Relaxed structures: Fm-3m SrF2(110) on Cmcm Sr2Ta2O7(010)

1 cell of SrF2(110) on 1 of Sr2Ta2O7(010), with [1-10] along [100]; the film is strained by −1.5% and −3.1% in the plane and +2.1% along its normal. The learned potential PET-MAD placed the film on the substrate, for up to three pairs of terminations. DFT then relaxed up to 6 Å on each side of the interface, with the rest of the substrate held and the rest of the film rigid, and the same atoms of each slab alone.

The interface (18 F, 28 O, 17 Sr and 8 Ta atoms), relaxed in r2SCAN+rVV10:
71
Lattice="3.9549 0 0 0 5.6893 0 0 0 57.6" pbc="T T F"
O 1.979 2.858 6.96
O 1.978 5.657 6.972
Sr 0 4.257 7.466
Ta 1.979 1.418 8.079
O 0 1.422 8.442
O 1.977 0.03 9.809
O 1.975 2.824 9.801
Sr 0.005 1.424 11.046
Ta 1.982 4.268 11.033
O 0 4.267 11.242
O 1.977 0 12.523
O 1.977 2.845 12.523
O 0 1.422 13.805
Ta 1.977 1.422 14.02
Sr 0 4.267 13.978
O 1.977 2.893 15.228
O 1.977 5.641 15.228
O 0 4.267 16.588
Ta 1.977 4.267 16.874
O 1.977 2.907 18.145
O 1.977 5.627 18.145
Sr 0 1.422 18.311
Sr 1.977 4.267 20.328
O 0 0.062 20.494
O 0 2.783 20.494
Ta 0 1.422 21.765
O 1.977 1.422 22.051
O 0 0.048 23.411
O 0 2.796 23.411
Ta 0 4.267 24.619
Sr 1.977 1.422 24.661
O 1.977 4.267 24.834
O 0 0 26.116
O 0 2.845 26.116
O 1.977 1.423 27.4
Ta 0 1.422 27.614
Sr 1.976 4.265 27.569
O 3.954 2.892 28.818
O 3.954 5.642 28.82
O 1.977 4.267 30.186
Ta 0.001 4.265 30.471
O 3.954 2.9 31.731
O 3.954 5.627 31.734
Sr 1.977 1.419 31.887
F 1.976 0.036 33.948
F 1.976 2.801 33.947
Sr 3.953 4.264 33.946
Sr 1.975 1.418 36.035
F 3.953 2.871 36.033
F 3.953 5.655 36.033
F 1.975 0.026 38.115
F 1.976 2.811 38.115
Sr 3.953 4.263 38.114
Sr 1.975 1.418 40.194
F 3.953 2.868 40.194
F 3.953 5.657 40.194
F 1.975 0.023 42.278
F 1.975 2.812 42.279
Sr 3.953 4.262 42.278
Sr 1.975 1.418 44.362
F 3.953 2.868 44.362
F 3.953 5.657 44.362
Sr 3.953 4.262 46.424
F 1.976 0.027 46.456
F 1.976 2.806 46.456
F 3.953 2.869 48.505
F 3.953 5.655 48.505
Sr 1.975 1.417 48.589
Sr 3.954 4.261 50.467
F 1.977 2.883 50.61
F 1.977 5.637 50.603

The strained slab of Fm-3m SrF2(110) alone (18 F and 9 Sr atoms), relaxed in r2SCAN+rVV10:
27
Lattice="3.9549 0 0 0 5.6893 0 0 0 30.24" pbc="T T F"
F 1.976 2.883 6.789
F 1.976 5.638 6.795
Sr 3.953 4.261 6.931
Sr 1.974 1.417 8.809
F 3.953 2.869 8.893
F 3.953 5.655 8.893
F 1.975 0.027 10.944
F 1.975 2.806 10.943
Sr 3.951 4.262 10.973
Sr 1.974 1.417 13.036
F 3.952 2.867 13.036
F 3.952 5.656 13.036
F 1.974 0.022 15.12
F 1.974 2.811 15.12
Sr 3.952 4.262 15.12
Sr 1.974 1.417 17.204
F 3.952 2.867 17.204
F 3.952 5.656 17.204
F 1.975 0.026 19.298
F 1.975 2.805 19.298
Sr 3.951 4.261 19.266
F 3.952 2.868 21.347
F 3.952 5.654 21.347
Sr 1.974 1.417 21.431
Sr 3.953 4.26 23.308
F 1.976 5.637 23.445
F 1.976 2.882 23.451
